Relaxed point defects in In2SiO5 (C2/c)

Each is one defect in a periodic cell, named by the atoms that it adds and removes. Nearby atoms may have rearranged, and its site needn't be the most stable one. Unless it was free, the lattice is the bulk crystal's, which may come from another functional.

One O vacancy (In24O59Si12, charge +2), loosely relaxed in r2SCAN+rVV10:
95
Lattice="-5.2587 0 8.8115 -6.8821 9.82 0.033 -6.8821 -9.82 0.033" pbc="T T T"
In -6.154 -4.656 0.07
In -7.625 -1.507 0.142
In -7.591 4.969 0.143
In -7.732 -8.314 0.219
O -3.077 -0.559 0.639
O -9.958 -3.842 0.67
O -10.093 2.721 0.701
O -7.467 -6.159 0.828
O -7.675 0.614 0.965
O -7.628 7.132 0.983
O -6.439 3.517 1.148
O -9.464 -1.371 1.24
O -6.619 -2.993 1.3
O -13.339 0.217 1.253
O -2.606 1.886 1.269
O -9.427 5.147 1.251
In -9.623 -5.803 1.385
In -2.8 -2.547 1.414
In -9.736 0.739 1.439
O -5.093 0.966 1.645
Si -10.339 -2.657 1.721
O -11.921 -2.287 1.707
Si -3.522 0.598 1.701
O -5.037 -5.414 1.769
Si -10.36 3.92 1.769
Si -6.026 3.904 2.66
O -11.323 -5.563 2.776
Si -6.076 -2.645 2.801
O -4.494 -2.279 2.751
Si -12.923 0.629 2.785
O -11.376 1.11 2.791
In -6.771 0.708 2.977
In -6.686 -5.862 3.09
In -13.58 -2.541 3.067
O -9.86 -3.072 3.223
O -3.083 0.203 3.212
O -13.918 1.849 3.217
O -9.869 3.482 3.249
O -6.935 5.151 3.178
O -6.959 -1.385 3.313
O -8.811 0.525 3.439
O -8.79 -6.013 3.451
O -8.763 7.102 3.458
O -6.421 2.694 3.673
O -6.447 -3.851 3.823
O -13.234 -0.575 3.82
In -8.882 -8.172 4.33
In -8.781 4.956 4.315
In -8.815 -1.613 4.353
In -10.244 -4.889 4.516
In -10.171 1.602 4.574
In -10.215 8.11 4.568
O -5.857 0.558 5.01
O -12.561 3.823 5.05
O -12.589 -2.752 5.053
O -10.225 -0.571 5.446
O -10.244 5.967 5.417
O -10.309 -7.199 5.648
In -5.539 2.537 5.572
O -8.955 3.013 5.611
O -12.043 -5.195 5.736
O -9.231 -3.504 5.706
O -5.168 -1.873 5.662
O -16.039 -0.206 5.657
O -12.011 1.38 5.662
In -12.291 -0.761 5.81
In -12.329 5.807 5.828
O -14.512 2.26 6.036
Si -12.963 -3.893 6.146
Si -6.109 -0.619 6.101
Si -12.929 2.644 6.097
O -7.652 5.529 6.103
O -7.66 -1.094 6.184
Si -8.563 2.653 7.143
Si -8.752 -3.946 7.192
O -13.981 -0.96 7.156
Si -15.566 -0.602 7.157
O -6.93 2.323 7.197
O -14.067 5.435 7.184
In -9.337 5.81 7.448
In -9.349 -0.768 7.479
In -15.972 2.582 7.48
O -12.502 -3.397 7.63
O -5.577 -0.127 7.577
O -9.475 1.389 7.622
O -12.545 3.058 7.615
O -9.715 -5.223 7.677
O -16.454 -1.873 7.656
O -11.423 5.995 7.837
O -11.399 -0.522 7.872
O -15.943 0.605 8.199
O -8.94 3.84 8.179
O -9.123 -2.783 8.273
In -11.422 1.608 8.674
In -11.426 8.132 8.696

One O vacancy (In24O59Si12, charge +1, atomic moments summing to 0.6 μB), loosely relaxed in r2SCAN+rVV10:
95
Lattice="-5.2587 0 8.8115 -6.8821 9.82 0.033 -6.8821 -9.82 0.033" pbc="T T T"
In -6.131 -4.67 0.043
In -7.499 -8.154 0.129
In -7.622 -1.521 0.145
In -7.591 4.952 0.135
O -3.105 -0.582 0.627
O -9.957 -3.846 0.664
O -10.098 2.709 0.694
O -7.5 -6.031 0.894
O -7.647 0.6 0.985
O -7.62 7.108 0.993
O -2.5 1.865 1.191
O -6.466 3.502 1.181
O -6.579 -2.988 1.283
O -9.451 -1.38 1.258
O -13.362 0.176 1.277
O -9.418 5.14 1.252
In -9.633 -5.826 1.387
In -2.795 -2.548 1.404
In -9.718 0.742 1.444
Si -10.334 -2.669 1.723
O -11.916 -2.3 1.714
Si -3.452 0.62 1.667
O -5.029 1.023 1.654
O -5.021 -5.404 1.773
Si -10.355 3.909 1.758
Si -6.027 3.903 2.683
O -11.33 -5.539 2.765
Si -6.061 -2.638 2.79
O -4.481 -2.269 2.751
Si -12.928 0.615 2.787
O -11.371 1.072 2.798
In -6.732 0.719 2.988
In -6.694 -5.842 3.074
In -13.582 -2.542 3.069
O -9.856 -3.08 3.224
O -3.017 0.211 3.182
O -13.883 1.859 3.235
O -9.862 3.468 3.239
O -6.94 5.148 3.198
O -6.958 -1.379 3.282
O -8.787 -6.012 3.443
O -8.791 0.547 3.453
O -8.764 7.099 3.46
O -6.402 2.7 3.712
O -6.434 -3.839 3.815
O -13.252 -0.576 3.836
In -8.847 -8.16 4.332
In -8.814 -1.607 4.34
In -8.79 4.949 4.316
In -10.234 -4.922 4.533
In -10.201 1.597 4.581
In -10.208 8.125 4.56
O -5.839 0.547 5.012
O -12.604 -2.743 5.056
O -12.632 3.82 5.072
O -10.236 -0.566 5.435
O -10.249 5.964 5.41
O -10.309 -7.15 5.525
O -5.173 -1.887 5.628
In -5.52 2.531 5.638
O -9.044 3.042 5.629
O -12.047 -5.178 5.732
O -9.213 -3.494 5.687
O -16.051 -0.198 5.677
O -12.062 1.384 5.675
In -12.301 -0.757 5.817
In -12.328 5.8 5.826
Si -12.969 -3.888 6.148
Si -6.105 -0.634 6.094
O -14.576 2.261 6.125
Si -12.991 2.642 6.13
O -7.657 5.524 6.108
O -7.663 -1.096 6.16
Si -8.61 2.652 7.145
Si -8.735 -3.939 7.174
O -13.986 -0.99 7.155
Si -15.567 -0.623 7.169
O -6.996 2.318 7.158
O -14.045 5.472 7.18
In -9.342 5.797 7.449
In -9.344 -0.768 7.474
In -16.218 2.51 7.509
O -12.508 -3.389 7.629
O -16.461 -1.898 7.644
O -5.58 -0.174 7.572
O -9.519 1.382 7.606
O -12.536 3.064 7.629
O -9.697 -5.204 7.65
O -11.42 5.985 7.84
O -11.402 -0.531 7.87
O -15.925 0.547 8.245
O -8.986 3.827 8.197
O -9.114 -2.782 8.258
In -11.417 1.61 8.688
In -11.429 8.134 8.709

One Si vacancy (In24O60Si11, charge -4), loosely relaxed in r2SCAN+rVV10:
95
Lattice="-5.2587 0 8.8115 -6.8821 9.82 0.033 -6.8821 -9.82 0.033" pbc="T T T"
In -6.105 -4.862 0.041
In -7.567 -8.117 0.148
O -9.403 2.89 0.075
In -7.97 4.51 0.121
In -7.674 -1.494 0.238
O -10.039 -3.81 0.633
O -3.203 -0.58 0.658
O -7.692 -6.014 0.848
O -7.644 0.645 1.118
O -7.623 7.399 1.092
O -6.601 -2.96 1.312
O -9.46 -1.324 1.291
O -13.386 0.244 1.264
O -2.553 1.863 1.262
O -6.503 3.416 1.256
In -9.687 -5.78 1.393
In -2.79 -2.531 1.376
In -9.598 1.431 1.528
O -9.315 5.284 1.498
Si -10.333 -2.616 1.701
Si -3.474 0.609 1.722
O -5.119 -5.342 1.777
O -11.913 -2.256 1.755
O -5.043 1.01 1.762
O -11.311 0.948 2.748
Si -6.059 3.906 2.746
O -11.36 -5.501 2.753
Si -6.04 -2.658 2.804
O -4.465 -2.263 2.784
Si -12.888 0.61 2.756
In -6.659 -5.802 3
In -13.611 -2.553 3.081
In -6.721 0.75 3.124
O -9.491 2.942 3.101
O -9.854 -3.095 3.192
O -2.985 0.194 3.217
O -13.821 1.873 3.23
O -6.981 5.145 3.219
O -6.878 -1.363 3.322
O -8.737 -5.953 3.415
O -8.771 7.188 3.508
O -8.724 0.421 3.606
In -9.208 4.917 3.604
O -13.257 -0.561 3.826
O -6.294 2.707 3.819
O -6.455 -3.787 3.898
In -8.776 -8.143 4.294
In -8.802 -1.615 4.302
In -10.218 -4.949 4.535
In -10.157 1.569 4.568
In -10.21 8.127 4.612
O -12.612 3.804 5.031
O -12.693 -2.724 5.108
O -5.725 0.561 5.096
O -10.279 5.86 5.255
O -10.209 -7.07 5.365
O -10.277 -0.676 5.487
O -12.077 -5.14 5.648
O -9.148 -3.453 5.6
O -12.042 1.315 5.567
O -5.15 -1.894 5.708
O -16.076 -0.163 5.737
In -12.353 -0.775 5.848
In -5.406 2.56 5.825
O -9.302 3.05 5.768
In -12.319 5.763 5.864
O -7.658 -1.053 6.142
Si -6.091 -0.627 6.14
O -14.486 2.195 6.066
Si -12.912 2.592 6.058
Si -13.008 -3.904 6.199
O -7.669 5.524 6.249
Si -8.728 -3.896 7.102
O -7.133 2.232 7.138
O -14.058 5.453 7.139
O -14.027 -0.961 7.215
Si -8.713 2.625 7.188
Si -15.611 -0.565 7.256
In -9.416 5.716 7.359
O -9.701 -5.12 7.493
In -9.382 -0.763 7.461
In -16.156 2.587 7.483
O -12.303 3.017 7.5
O -12.398 -3.432 7.642
O -16.504 -1.898 7.62
O -5.635 -0.196 7.629
O -9.558 1.333 7.73
O -11.361 -7.178 7.813
O -11.463 -0.52 7.922
O -11.491 5.88 7.889
O -9.04 -2.723 8.175
O -15.971 0.6 8.315
O -9.067 3.787 8.27
In -11.422 8.113 8.726
In -11.426 1.589 8.781

One Si vacancy (In24O60Si11, charge -3, atomic moments summing to 0.9 μB), loosely relaxed in r2SCAN+rVV10:
95
Lattice="-5.2587 0 8.8115 -6.8821 9.82 0.033 -6.8821 -9.82 0.033" pbc="T T T"
In -7.561 -8.141 0.143
In -7.814 4.611 0.074
O -9.433 3.072 0.151
In -7.711 -1.448 0.264
O -10.042 -3.806 0.643
O -3.169 -0.6 0.661
O -7.66 -6.038 0.855
O -7.684 7.128 1.036
O -7.666 0.687 1.111
O -2.555 1.855 1.249
O -6.462 3.427 1.244
O -6.63 -2.941 1.286
O -9.498 -1.314 1.318
O -13.447 0.161 1.281
In -9.661 -5.784 1.395
In -2.866 -2.581 1.4
In -9.591 1.519 1.549
O -9.214 5.19 1.592
O -5.099 -5.256 1.728
Si -10.367 -2.612 1.708
O -11.967 -2.294 1.735
Si -3.461 0.594 1.719
O -5.039 0.976 1.751
Si -12.897 0.585 2.747
O -11.324 0.946 2.716
Si -6.028 3.891 2.743
O -11.337 -5.511 2.755
Si -6.067 -2.661 2.78
O -4.489 -2.255 2.776
In -6.617 -5.814 2.969
In -13.625 -2.569 3.088
In -6.72 0.741 3.124
O -9.583 3.004 3.139
O -9.909 -3.08 3.208
O -2.969 0.187 3.218
O -13.812 1.867 3.208
O -6.964 5.125 3.227
O -6.903 -1.367 3.309
O -8.708 -5.941 3.407
O -8.795 7.144 3.48
O -8.731 0.459 3.607
O -13.269 -0.577 3.83
O -6.297 2.698 3.811
O -6.464 -3.798 3.87
In -9.047 4.833 3.925
In -8.766 -8.124 4.285
In -8.827 -1.595 4.287
In -10.2 -4.941 4.533
In -10.184 1.562 4.582
In -10.208 8.147 4.605
O -12.583 3.804 5.021
O -12.702 -2.73 5.093
O -5.725 0.553 5.101
O -10.268 5.906 5.315
O -10.196 -7.057 5.354
O -10.288 -0.662 5.492
O -12.082 -5.155 5.626
O -9.145 -3.428 5.599
O -12.057 1.312 5.575
O -5.161 -1.899 5.689
O -9.255 3.086 5.736
O -16.08 -0.165 5.753
In -5.378 2.543 5.822
In -12.329 5.777 5.824
In -12.361 -0.786 5.861
O -7.675 -1.053 6.134
Si -6.106 -0.64 6.134
O -14.487 2.223 6.07
Si -12.911 2.604 6.054
O -7.705 5.5 6.13
Si -13.024 -3.927 6.159
Si -8.724 -3.889 7.094
O -7.114 2.231 7.131
O -14.048 5.473 7.134
O -14.035 -0.98 7.222
Si -8.687 2.644 7.173
Si -15.613 -0.545 7.279
In -9.384 5.763 7.393
O -9.716 -5.105 7.461
In -9.377 -0.763 7.469
In -16.133 2.627 7.488
O -12.315 3.015 7.508
O -12.479 -3.466 7.622
O -5.659 -0.24 7.638
O -16.52 -1.862 7.675
O -9.557 1.353 7.684
O -11.342 -7.215 7.812
O -11.461 -0.523 7.939
O -11.481 5.872 7.873
O -9.039 -2.744 8.203
O -15.888 0.663 8.321
O -9.031 3.81 8.251
In -11.489 8.063 8.732
In -11.39 -4.84 8.812
In -11.41 1.585 8.775

One In vacancy (In23O60Si12, charge -3), loosely relaxed in r2SCAN+rVV10:
95
Lattice="-5.2587 0 8.8115 -6.8821 9.82 0.033 -6.8821 -9.82 0.033" pbc="T T T"
In -7.602 -8.16 0.147
In -7.608 -1.595 0.174
In -7.541 4.968 0.224
O -10.046 2.741 0.555
O -9.997 -3.813 0.656
O -3.138 -0.562 0.679
O -7.629 7.085 0.868
O -7.593 -5.981 1.006
O -7.655 0.586 1.022
O -6.442 3.399 1.195
O -9.435 5.135 1.249
O -6.586 -3.087 1.288
O -9.443 -1.361 1.264
O -13.443 0.183 1.283
O -2.534 1.875 1.283
In -9.663 -5.783 1.394
In -2.78 -2.55 1.397
In -9.697 0.813 1.444
O -5.011 -5.507 1.714
Si -10.359 -2.638 1.706
O -11.926 -2.209 1.727
Si -3.506 0.628 1.72
O -5.089 0.987 1.687
Si -10.308 3.85 1.746
O -4.495 -2.273 2.721
Si -6.014 3.925 2.686
O -11.286 -5.582 2.767
Si -6.059 -2.657 2.768
Si -12.946 0.577 2.778
O -11.366 0.906 2.765
O -6.863 5.243 2.904
In -6.676 -5.815 3.052
In -13.621 -2.561 3.093
In -6.731 0.774 3.067
O -9.857 3.146 3.084
O -9.891 -3.052 3.219
O -6.958 -1.382 3.234
O -13.834 1.869 3.243
O -8.719 7.656 3.244
O -3.163 0.305 3.268
O -8.735 -5.977 3.467
O -8.779 0.502 3.495
O -6.404 -3.838 3.826
O -6.35 2.759 3.773
O -13.264 -0.566 3.867
In -8.828 -8.155 4.301
In -8.817 -1.581 4.328
In -10.185 -4.941 4.541
In -10.217 1.656 4.524
In -10.191 8.071 4.577
O -12.683 -2.711 5.095
O -5.84 0.614 5.072
O -12.64 3.817 5.072
O -10.267 -7.111 5.412
O -10.224 6.102 5.35
O -10.258 -0.587 5.463
O -9.104 -3.464 5.632
O -5.221 -1.844 5.63
O -11.99 -5.119 5.657
O -16.042 -0.189 5.701
O -12.076 1.371 5.676
In -12.32 -0.748 5.833
In -5.489 2.602 5.776
O -9.341 2.984 5.793
In -12.225 5.801 5.82
O -7.69 -1.016 6.148
Si -6.122 -0.592 6.116
O -14.565 2.239 6.109
Si -12.988 2.639 6.13
Si -12.937 -3.889 6.183
O -14.407 -4.415 6.377
Si -8.633 -3.897 7.134
O -13.995 -1.022 7.193
Si -15.575 -0.628 7.191
O -7.134 2.22 7.156
Si -8.724 2.611 7.204
O -13.946 5.52 7.167
In -9.318 5.726 7.249
In -9.363 -0.753 7.496
In -16.25 2.522 7.453
O -9.582 -5.151 7.567
O -12.292 -3.388 7.608
O -5.609 -0.182 7.604
O -12.552 3.055 7.633
O -16.459 -1.91 7.653
O -9.551 1.333 7.803
O -11.433 -7.09 7.856
O -11.433 -0.552 7.897
O -11.34 5.895 7.856
O -9.006 -2.727 8.203
O -15.93 0.548 8.25
O -9.021 3.806 8.263
In -11.392 -4.93 8.737
In -11.458 1.604 8.723
In -11.413 8.102 8.681

One In vacancy (In23O60Si12, charge -2, atomic moments summing to 0.8 μB), loosely relaxed in r2SCAN+rVV10:
95
Lattice="-5.2587 0 8.8115 -6.8821 9.82 0.033 -6.8821 -9.82 0.033" pbc="T T T"
In -7.599 -8.149 0.123
In -7.611 -1.591 0.168
In -7.507 4.963 0.248
O -10.06 2.721 0.571
O -9.997 -3.816 0.688
O -3.096 -0.586 0.666
O -7.62 7.106 0.889
O -7.584 -5.984 1
O -7.649 0.584 1.03
O -6.374 3.376 1.166
O -9.417 5.116 1.231
O -6.586 -3.08 1.28
O -9.445 -1.368 1.269
O -13.441 0.202 1.269
O -2.522 1.873 1.265
In -9.639 -5.796 1.422
In -2.792 -2.582 1.407
In -9.703 0.796 1.451
O -5.009 -5.474 1.688
Si -10.366 -2.631 1.732
O -11.937 -2.215 1.736
Si -3.472 0.611 1.693
O -5.056 0.951 1.72
Si -10.317 3.85 1.74
O -4.516 -2.197 2.706
Si -5.977 3.901 2.667
O -11.256 -5.604 2.783
Si -6.069 -2.638 2.755
Si -12.955 0.57 2.775
O -11.366 0.846 2.788
O -6.833 5.23 2.803
In -6.647 -5.813 3.035
In -13.661 -2.577 3.11
In -6.736 0.765 3.061
O -9.919 3.176 3.111
O -9.902 -3.052 3.238
O -6.984 -1.389 3.245
O -3.024 0.269 3.22
O -13.804 1.886 3.24
O -8.812 7.359 3.362
O -8.703 -5.957 3.482
O -8.782 0.517 3.501
O -6.359 -3.836 3.81
O -13.361 -0.571 3.848
O -6.352 2.753 3.76
In -8.793 -8.106 4.296
In -8.836 -1.568 4.332
In -10.227 1.662 4.527
In -10.241 8.265 4.503
In -10.181 -4.938 4.56
O -5.777 0.582 5.042
O -12.686 -2.704 5.083
O -12.632 3.832 5.088
O -10.265 -7.108 5.394
O -10.226 6.206 5.425
O -10.267 -0.585 5.472
O -12.017 -5.115 5.642
O -9.078 -3.465 5.638
O -5.202 -1.868 5.618
O -16.058 -0.153 5.715
O -12.098 1.368 5.658
In -12.335 -0.741 5.823
In -5.483 2.595 5.755
O -9.384 2.994 5.818
In -12.336 5.804 5.824
O -7.677 -1.009 6.14
Si -6.109 -0.601 6.104
O -14.566 2.262 6.119
Si -12.984 2.642 6.142
Si -12.964 -3.884 6.167
O -7.577 5.448 6.289
O -7.135 2.212 7.12
Si -8.647 -3.9 7.15
O -14.005 -1.021 7.187
Si -15.583 -0.626 7.193
Si -8.724 2.605 7.204
O -13.955 5.529 7.212
In -9.25 5.74 7.4
In -9.362 -0.761 7.494
In -16.255 2.512 7.456
O -9.593 -5.162 7.553
O -12.343 -3.4 7.608
O -16.473 -1.913 7.645
O -5.592 -0.181 7.585
O -12.541 3.052 7.641
O -11.438 -7.086 7.832
O -9.533 1.325 7.823
O -11.337 5.91 7.774
O -11.436 -0.552 7.892
O -9.035 -2.737 8.219
O -15.944 0.538 8.26
O -8.984 3.797 8.281
In -11.401 -4.926 8.718
In -11.444 1.586 8.727
In -11.406 8.161 8.718

One interstitial O atom (In24O61Si12, charge -2), loosely relaxed in r2SCAN+rVV10:
97
Lattice="-5.2587 0 8.8115 -6.8821 9.82 0.033 -6.8821 -9.82 0.033" pbc="T T T"
In -7.63 -8.149 0.131
In -7.715 -1.668 0.06
In -7.516 4.971 0.178
O -3.177 -0.581 0.683
O -9.988 2.681 0.651
O -10.084 -3.871 0.828
O -7.617 -6.001 1.024
O -7.63 7.149 1.007
O -7.624 0.531 1.099
O -2.56 1.85 1.247
O -9.409 5.142 1.242
O -6.552 -3.058 1.254
O -13.43 0.227 1.261
O -6.546 3.442 1.265
In -9.708 -5.85 1.426
In -2.821 -2.546 1.445
In -9.695 0.689 1.396
O -9.4 -1.434 1.498
O -5.007 -5.548 1.71
O -11.95 -2.18 1.714
Si -3.506 0.609 1.738
O -5.065 1.052 1.734
Si -10.309 3.869 1.711
Si -10.406 -2.666 1.841
Si -12.913 0.638 2.745
O -11.358 1.096 2.72
O -11.353 -5.639 2.806
Si -6.066 -2.648 2.757
O -4.489 -2.245 2.791
Si -6.058 3.865 2.755
In -6.708 -5.815 3.068
In -13.624 -2.507 3.086
In -6.741 0.717 3.075
O -3.041 0.195 3.238
O -9.82 3.459 3.204
O -6.942 5.174 3.18
O -6.997 -1.412 3.273
O -13.84 1.878 3.255
O -10.065 -3.094 3.372
O -8.771 -6.016 3.464
O -8.809 0.546 3.502
O -8.794 7.106 3.493
O -6.39 -3.858 3.793
O -13.186 -0.56 3.788
O -6.478 2.72 3.833
In -8.883 -1.591 4.316
In -8.779 4.908 4.342
In -8.772 -8.212 4.359
In -10.169 -5.005 4.594
In -10.239 1.595 4.556
In -10.182 8.14 4.737
O -12.807 -2.666 5.148
O -5.788 0.561 5.06
O -12.575 3.855 5.077
O -10.266 -7.201 5.432
O -10.328 -0.58 5.445
O -10.204 5.969 5.435
O -12.027 -5.152 5.567
O -5.314 -1.907 5.574
O -15.69 -0.256 5.596
O -12.063 1.441 5.614
O -9.078 -3.525 5.67
O -9.205 3.053 5.662
In -5.46 2.545 5.792
In -12.398 -0.678 5.877
In -12.263 5.803 5.854
Si -12.974 -3.94 6.132
O -7.759 -0.993 6.089
Si -6.176 -0.631 6.095
O -14.577 2.452 6.104
Si -12.972 2.684 6.142
O -7.601 5.277 6.105
O -7.139 2.263 7.14
Si -8.63 -3.943 7.176
Si -15.378 -0.709 7.199
Si -8.719 2.687 7.167
O -13.927 5.509 7.212
O -10.01 8.186 7.172
O -13.795 -0.025 7.268
In -9.358 -0.762 7.489
In -16.221 2.421 7.505
In -9.21 6.012 7.483
O -9.546 -5.218 7.623
O -12.362 -3.574 7.588
O -14.644 -2.2 7.599
O -5.778 -0.206 7.609
O -12.478 3.065 7.64
O -9.611 1.404 7.664
O -11.417 -7.125 7.864
O -11.327 5.986 7.902
O -11.37 -0.643 7.965
O -8.977 -2.754 8.227
O -9.004 3.897 8.202
O -16.02 0.414 8.318
In -11.51 1.51 8.711
In -11.444 8.204 8.686
In -11.392 -4.986 8.751

One interstitial O atom (In24O61Si12, charge -1, atomic moments summing to 0.9 μB), loosely relaxed in r2SCAN+rVV10:
97
Lattice="-5.2587 0 8.8115 -6.8821 9.82 0.033 -6.8821 -9.82 0.033" pbc="T T T"
In -7.609 -8.177 0.161
In -7.601 -1.694 0.204
In -7.566 4.956 0.169
O -3.185 -0.585 0.647
O -9.983 -3.838 0.698
O -9.995 2.684 0.663
O -7.614 -6.028 1.04
O -7.616 7.12 1.015
O -7.643 0.511 1.074
O -2.576 1.853 1.231
O -6.522 -3.126 1.299
O -9.432 -1.418 1.337
O -13.442 0.182 1.306
O -6.557 3.443 1.256
O -9.431 5.141 1.257
In -9.692 -5.834 1.422
In -2.805 -2.546 1.412
In -9.72 0.703 1.416
O -5.023 -5.56 1.733
Si -3.511 0.603 1.705
O -5.079 1.022 1.712
Si -10.326 3.864 1.73
Si -10.358 -2.681 1.771
O -11.926 -2.268 1.75
Si -6.062 3.866 2.746
O -11.37 -5.551 2.762
Si -6.052 -2.674 2.791
O -4.479 -2.262 2.784
Si -12.944 0.609 2.794
O -11.377 1.033 2.763
In -6.718 -5.828 3.087
In -13.596 -2.547 3.101
In -6.745 0.71 3.074
O -3.033 0.18 3.2
O -9.826 3.444 3.218
O -6.972 5.141 3.205
O -9.906 -3.116 3.268
O -6.988 -1.423 3.256
O -13.863 1.865 3.272
O -8.796 -6.015 3.457
O -8.812 0.52 3.495
O -8.779 7.095 3.477
O -6.397 -3.857 3.843
O -13.274 -0.576 3.848
O -6.416 2.693 3.811
In -8.825 -8.187 4.335
In -8.799 4.918 4.346
In -8.863 -1.617 4.352
In -10.215 -4.998 4.578
In -10.232 1.585 4.565
In -10.198 8.13 4.63
O -12.648 -2.718 5.103
O -5.813 0.543 5.067
O -12.559 3.842 5.065
O -10.288 -7.168 5.42
O -10.23 5.981 5.427
O -10.312 -0.596 5.457
O -12.073 -5.185 5.608
O -5.213 -1.895 5.642
O -12.053 1.422 5.612
O -9.148 -3.524 5.673
O -15.977 -0.211 5.68
O -9.166 3.05 5.666
In -5.469 2.519 5.806
In -12.422 -0.715 5.897
In -12.291 5.793 5.86
O -7.715 -1.057 6.129
Si -6.142 -0.645 6.123
O -14.595 2.484 6.068
Si -12.971 2.669 6.12
O -7.638 5.437 6.133
Si -12.957 -3.919 6.151
O -13.956 0.401 7.092
Si -8.672 -3.934 7.174
Si -15.431 -0.586 7.208
O -7.139 2.221 7.166
Si -8.713 2.645 7.174
O -13.966 5.532 7.206
O -14.133 -1.692 7.277
In -9.398 -0.773 7.471
In -16.238 2.453 7.497
In -9.291 5.88 7.468
O -9.563 -5.218 7.638
O -12.4 -3.581 7.64
O -16.551 -1.836 7.575
O -5.689 -0.218 7.623
O -9.641 1.384 7.648
O -12.501 3.068 7.625
O -11.429 -7.134 7.871
O -11.459 -0.61 7.91
O -11.377 5.97 7.889
O -9.041 -2.755 8.231
O -9.021 3.851 8.214
O -16.104 0.466 8.334
In -11.528 1.547 8.723
In -11.411 8.173 8.726
In -11.404 -5.022 8.754

One interstitial Si atom (In24O60Si13, charge +4), loosely relaxed in r2SCAN+rVV10:
97
Lattice="-5.2587 0 8.8115 -6.8821 9.82 0.033 -6.8821 -9.82 0.033" pbc="T T T"
In -7.634 -1.485 0.058
In -7.563 4.912 0.214
O -10.114 -3.873 0.64
O -2.959 -0.491 0.563
O -10.013 2.732 0.652
O -7.601 0.599 1.029
O -9.507 -1.309 1.064
O -7.541 7.042 1.073
O -9.431 5.163 1.237
In -9.92 -5.903 1.33
O -7.779 -5.252 1.252
In -2.731 -2.514 1.326
O -13.44 0.056 1.285
O -2.435 1.922 1.264
O -6.321 3.515 1.251
In -9.709 0.78 1.413
O -5.099 -5.496 1.549
O -6.991 -2.937 1.476
Si -10.3 -2.601 1.603
Si -3.389 0.625 1.683
O -4.957 1.033 1.681
Si -10.379 3.93 1.676
O -11.814 -2.232 1.962
Si -7.984 -4.132 2.502
O -4.501 -2.289 2.597
Si -6.058 -2.489 2.777
Si -12.995 0.562 2.763
O -11.462 1.101 2.751
Si -5.976 3.915 2.792
O -11.265 -5.498 2.927
O -9.275 -3.072 2.882
In -6.7 0.807 3.03
In -6.293 -6.119 3.14
In -13.6 -2.565 3.156
O -2.937 0.1 3.153
O -13.992 1.832 3.171
O -10.097 3.547 3.232
O -6.948 5.131 3.24
O -8.559 -5.431 3.447
O -6.891 -1.269 3.39
O -8.814 0.586 3.412
O -8.809 7.051 3.422
O -6.621 -3.862 3.567
O -6.342 2.715 3.819
O -13.378 -0.548 3.884
In -8.822 4.92 4.286
In -8.793 -1.479 4.369
In -8.767 -8.452 4.466
In -10.249 1.606 4.537
In -10.237 8.051 4.518
In -10.166 -5.105 4.789
O -5.691 0.532 5.035
O -12.538 -2.737 5.073
O -12.682 3.89 5.167
O -10.201 -7.175 5.38
O -5.278 -1.994 5.433
O -10.272 -0.519 5.398
O -10.278 5.949 5.4
O -9.171 -3.402 5.603
O -12.093 1.436 5.621
O -9.088 3.051 5.567
O -16.162 -0.295 5.725
O -12.053 -5.202 5.837
In -12.323 -0.718 5.804
In -5.438 2.482 5.785
Si -6.077 -0.69 6.027
In -12.294 5.798 5.99
O -7.668 -1.002 6.14
O -7.662 5.575 6.057
Si -12.969 -3.869 6.156
O -14.567 2.205 6.163
Si -13.005 2.648 6.2
Si -8.696 -3.845 7.122
O -14.019 -0.979 7.103
O -7.11 2.092 7.093
Si -8.655 2.602 7.065
Si -15.604 -0.646 7.217
O -14.007 5.57 7.22
In -9.316 5.789 7.387
O -9.635 -5.163 7.459
In -9.35 -0.725 7.46
O -5.503 -0.38 7.522
In -16.256 2.518 7.526
O -9.613 1.4 7.581
O -12.516 -3.423 7.672
O -16.457 -1.932 7.725
O -12.533 3.079 7.684
O -11.409 -0.522 7.838
O -11.369 5.938 7.917
O -11.517 -7.143 7.99
O -8.933 3.816 8.103
O -9.087 -2.712 8.224
O -15.965 0.564 8.236
In -11.52 -5.059 8.548
In -11.403 1.617 8.74
In -12.94 -8.543 8.799
In -11.368 8.048 8.805
